Relaxed structures from a DFT study of these cases:
- interstitial Ar in Cu (Fm-3m); Ar takes a site of Cu and pushes that atom out
- a neutral Cu vacancy in Cu (Fm-3m)
- Ar trapped at a vacancy in Cu (Fm-3m)
- Ar migration by the interstitial mechanism in Cu (Fm-3m); at rest Ar takes a site of Cu and pushes that atom out

They can include metastable forms, forms that only their symmetry keeps from distorting, and reference structures, such as a clean host or a free molecule. Many lattices were held, and may come from another functional. Learned potentials proposed many of the starting structures, and made any amorphous part.

A supercell (1 Ar and 108 Cu atoms), relaxed in r2SCAN:
109
Lattice="0 0 10.7382 10.7382 0 0 0 10.7382 0" pbc="T T T"
Cu 8.966 5.386 -0.001
Cu 10.722 7.142 -0.001
Cu 5.42 10.689 0.714
Cu 7.104 1.718 1.793
Cu 0.023 1.793 1.792
Ar 3.586 1.793 1.782
Cu 8.952 3.577 1.791
Cu 1.696 3.674 1.791
Cu 5.49 3.695 1.792
Cu 3.576 5.348 1.793
Cu 7.212 5.408 1.792
Cu 10.699 5.409 1.791
Cu 5.372 7.115 1.792
Cu 1.793 7.157 1.791
Cu 8.926 7.182 1.792
Cu 10.7 8.897 1.791
Cu 3.652 9.005 1.792
Cu 7.088 9.019 1.792
Cu 1.676 10.619 1.792
Cu 8.993 10.737 1.792
Cu 5.414 10.695 2.852
Cu 9.007 1.838 3.584
Cu 7.231 3.627 3.589
Cu 10.731 3.609 3.586
Cu 1.761 5.378 3.586
Cu 5.392 5.386 3.608
Cu 8.966 5.386 3.581
Cu 3.532 7.102 3.583
Cu 7.193 7.142 3.584
Cu 10.721 7.143 3.581
Cu 1.741 8.876 3.588
Cu 8.966 8.915 3.583
Cu 10.722 10.716 3.607
Cu 7.446 0.035 3.728
Cu 1.673 1.798 3.699
Cu 3.571 3.697 3.701
Cu 5.335 8.662 3.727
Cu 5.482 2.03 3.804
Cu 3.338 10.626 3.8
Cu 3.565 1.802 5.402
Cu 7.24 1.813 5.442
Cu 10.706 1.811 5.418
Cu 1.769 3.6 5.394
Cu 8.972 3.612 5.38
Cu 3.559 5.404 5.418
Cu 7.198 5.382 5.382
Cu 10.728 5.38 5.374
Cu 1.758 7.138 5.38
Cu 8.954 7.154 5.373
Cu 3.557 8.869 5.441
Cu 7.18 8.928 5.389
Cu 10.726 8.91 5.382
Cu 5.38 10.728 5.351
Cu 5.39 3.664 5.466
Cu 5.389 7.087 5.455
Cu 1.707 10.718 5.465
Cu 9.021 10.719 5.455
Cu 1.778 1.806 7.163
Cu 5.386 1.786 7.161
Cu 8.976 1.812 7.16
Cu 3.563 3.592 7.163
Cu 7.201 3.609 7.161
Cu 10.734 3.608 7.161
Cu 1.761 5.374 7.161
Cu 5.392 5.378 7.16
Cu 8.963 5.388 7.16
Cu 3.558 7.133 7.16
Cu 10.72 7.146 7.16
Cu 7.192 7.157 7.161
Cu 1.762 8.908 7.161
Cu 5.388 8.943 7.161
Cu 8.951 8.916 7.161
Cu 3.584 10.721 7.162
Cu 7.165 10.72 7.161
Cu 10.731 10.716 7.16
Cu 3.567 1.802 8.924
Cu 7.24 1.813 8.874
Cu 10.705 1.811 8.901
Cu 1.77 3.6 8.93
Cu 8.971 3.613 8.939
Cu 5.39 3.665 8.857
Cu 3.558 5.404 8.9
Cu 7.198 5.383 8.938
Cu 10.728 5.38 8.944
Cu 1.757 7.137 8.939
Cu 5.389 7.085 8.863
Cu 8.955 7.154 8.945
Cu 3.557 8.868 8.876
Cu 7.18 8.928 8.935
Cu 10.725 8.91 8.938
Cu 1.706 10.717 8.858
Cu 9.023 10.719 8.862
Cu 5.38 10.727 8.964
Cu 5.488 2.031 10.517
Cu 3.338 10.621 10.52
Cu 7.455 0.039 10.591
Cu 1.67 1.796 10.621
Cu 3.572 3.701 10.62
Cu 5.331 8.654 10.592
Cu 9.009 1.841 10.733
Cu 7.232 3.63 10.727
Cu 10.73 3.61 10.732
Cu 1.76 5.378 10.732
Cu 5.393 5.387 10.712
Cu 3.53 7.099 10.733
Cu 7.195 7.142 10.734
Cu 1.74 8.876 10.727
Cu 8.966 8.913 10.734
Cu 10.72 10.715 10.712

A supercell (107 Cu atoms), relaxed in r2SCAN:
107
Lattice="0 0 10.7382 10.7382 0 0 0 10.7382 0" pbc="T T T"
Cu 7.167 -0.001 0
Cu 5.369 1.788 0
Cu 8.967 1.772 0
Cu 0 3.571 0
Cu 3.577 3.576 0
Cu 7.16 3.577 0
Cu 1.789 5.368 0
Cu 5.368 5.368 0
Cu 8.948 5.368 0
Cu 0 7.163 -0.001
Cu 3.578 7.16 0
Cu 7.16 7.159 0
Cu 5.369 8.949 0
Cu 8.966 8.963 0.002
Cu 3.573 10.737 -0.001
Cu 1.773 0 1.772
Cu 5.369 0 1.789
Cu 8.967 0 1.773
Cu 0 1.772 1.774
Cu 3.572 1.786 1.785
Cu 7.167 1.786 1.786
Cu 1.786 3.57 1.786
Cu 5.369 3.576 1.79
Cu 8.951 3.571 1.786
Cu -0.001 5.368 1.789
Cu 3.575 5.368 1.79
Cu 7.161 5.369 1.79
Cu 1.786 7.166 1.785
Cu 5.369 7.162 1.79
Cu 8.951 7.165 1.787
Cu 0 8.965 1.77
Cu 3.57 8.952 1.785
Cu 7.167 8.952 1.786
Cu 0 -0.001 3.573
Cu 3.577 0 3.578
Cu 7.161 0 3.577
Cu 1.786 1.786 3.572
Cu 5.369 1.789 3.576
Cu 8.951 1.786 3.572
Cu -0.001 3.578 3.578
Cu 3.575 3.575 3.575
Cu 7.162 3.575 3.576
Cu 1.789 5.369 3.576
Cu 5.368 5.369 3.579
Cu 8.947 5.369 3.576
Cu -0.001 7.16 3.577
Cu 3.575 7.163 3.575
Cu 7.162 7.162 3.575
Cu 5.369 8.948 3.576
Cu 1.785 8.952 3.571
Cu 8.952 8.952 3.57
Cu 1.789 -0.001 5.369
Cu 5.369 0 5.369
Cu 8.948 -0.001 5.369
Cu -0.001 1.789 5.369
Cu 3.575 1.79 5.369
Cu 7.162 1.789 5.369
Cu 1.789 3.576 5.369
Cu 5.369 3.578 5.369
Cu 8.948 3.576 5.37
Cu -0.001 5.369 5.369
Cu 3.578 5.369 5.369
Cu 7.159 5.369 5.369
Cu 1.789 7.162 5.368
Cu 5.368 7.16 5.369
Cu 8.947 7.162 5.369
Cu -0.001 8.948 5.369
Cu 3.575 8.948 5.369
Cu 7.162 8.948 5.369
Cu 3.578 -0.001 7.16
Cu 7.161 -0.001 7.161
Cu 1.786 1.786 7.166
Cu 5.369 1.789 7.162
Cu 8.952 1.786 7.166
Cu -0.001 3.578 7.16
Cu 3.575 3.575 7.163
Cu 7.162 3.575 7.162
Cu 1.789 5.369 7.162
Cu 5.368 5.369 7.16
Cu 8.948 5.369 7.162
Cu 3.575 7.162 7.162
Cu 7.162 7.162 7.163
Cu 10.737 7.16 7.161
Cu 5.369 8.948 7.162
Cu 1.785 8.95 7.166
Cu 8.951 8.952 7.167
Cu 10.737 10.736 7.163
Cu 5.369 -0.001 8.949
Cu 5.368 3.576 8.948
Cu -0.001 5.368 8.949
Cu 3.575 5.369 8.948
Cu 7.162 5.368 8.948
Cu 5.369 7.161 8.948
Cu 8.967 -0.001 8.967
Cu 0.002 1.772 8.963
Cu 3.571 1.785 8.952
Cu 7.167 1.785 8.952
Cu 1.786 3.571 8.952
Cu 8.952 3.571 8.952
Cu 1.786 7.166 8.951
Cu 8.95 7.165 8.953
Cu 3.573 8.951 8.951
Cu 7.166 8.951 8.953
Cu 10.737 8.965 8.966
Cu 1.774 10.734 8.962
Cu 1.769 1.769 10.737
Cu 1.771 8.965 10.736

A supercell (1 Ar and 107 Cu atoms), relaxed in r2SCAN:
108
Lattice="0 0 10.7382 10.7382 0 0 0 10.7382 0" pbc="T T T"
Ar 0.001 0.001 0.002
Cu 7.157 -0.001 0
Cu 5.369 1.796 0
Cu 1.892 1.891 0
Cu 8.846 1.891 -0.001
Cu 0 3.58 0
Cu 3.62 3.619 0
Cu 7.118 3.619 0
Cu 1.796 5.368 0
Cu 5.369 5.368 0
Cu 8.942 5.367 0
Cu 3.62 7.117 0
Cu 7.118 7.117 0
Cu 0 7.156 0
Cu 1.892 8.846 0
Cu 8.847 8.847 0
Cu 5.369 8.941 0
Cu 3.581 10.737 0
Cu 5.369 -0.001 1.796
Cu 3.598 1.801 1.802
Cu 7.141 1.801 1.802
Cu 1.802 3.596 1.802
Cu 5.369 3.584 1.802
Cu 8.936 3.596 1.802
Cu 0 5.368 1.796
Cu 3.585 5.368 1.802
Cu 7.153 5.368 1.802
Cu 1.802 7.14 1.802
Cu 8.936 7.139 1.801
Cu 5.369 7.152 1.802
Cu 3.597 8.935 1.802
Cu 7.141 8.936 1.802
Cu 8.847 -0.001 1.893
Cu 0 1.891 1.892
Cu 0 8.846 1.892
Cu 1.891 10.737 1.892
Cu 0 -0.001 3.582
Cu 3.62 -0.001 3.62
Cu 7.118 -0.001 3.62
Cu 1.802 1.802 3.597
Cu 5.369 1.801 3.586
Cu 8.936 1.802 3.598
Cu 0 3.62 3.62
Cu 3.585 3.585 3.585
Cu 7.153 3.585 3.585
Cu 1.802 5.368 3.585
Cu 5.369 5.368 3.587
Cu 8.936 5.368 3.585
Cu 0 7.117 3.62
Cu 3.586 7.152 3.585
Cu 7.153 7.152 3.585
Cu 1.802 8.935 3.597
Cu 5.369 8.936 3.585
Cu 8.936 8.935 3.597
Cu 1.797 -0.001 5.369
Cu 5.369 -0.001 5.369
Cu 8.941 -0.001 5.369
Cu 0 1.796 5.369
Cu 3.585 1.802 5.369
Cu 7.152 1.802 5.369
Cu 1.802 3.585 5.369
Cu 5.369 3.586 5.369
Cu 8.936 3.585 5.369
Cu 0 5.368 5.369
Cu 3.587 5.368 5.369
Cu 7.151 5.368 5.369
Cu 1.802 7.152 5.369
Cu 5.369 7.151 5.369
Cu 8.936 7.151 5.369
Cu 0 8.94 5.369
Cu 3.586 8.935 5.369
Cu 7.153 8.935 5.369
Cu 3.62 -0.001 7.118
Cu 7.118 -0.001 7.118
Cu 1.802 1.802 7.14
Cu 8.936 1.802 7.141
Cu 0 3.62 7.118
Cu 0 7.117 7.118
Cu 1.802 8.935 7.14
Cu 8.936 8.935 7.141
Cu 5.369 1.801 7.153
Cu 3.585 3.585 7.153
Cu 7.152 3.585 7.153
Cu 1.802 5.368 7.153
Cu 5.369 5.368 7.151
Cu 8.936 5.368 7.153
Cu 3.586 7.152 7.153
Cu 7.153 7.152 7.153
Cu 5.369 8.936 7.153
Cu 0 10.737 7.155
Cu 8.847 -0.001 8.845
Cu 0.001 1.891 8.846
Cu -0.001 8.847 8.846
Cu 1.891 10.736 8.846
Cu 5.369 -0.001 8.942
Cu 3.596 1.801 8.936
Cu 7.14 1.801 8.936
Cu 1.802 3.596 8.936
Cu 5.369 3.584 8.936
Cu 8.936 3.596 8.936
Cu 0 5.368 8.941
Cu 3.585 5.368 8.936
Cu 7.152 5.368 8.937
Cu 1.802 7.141 8.936
Cu 8.936 7.14 8.936
Cu 5.369 7.152 8.937
Cu 3.598 8.936 8.936
Cu 7.142 8.936 8.937
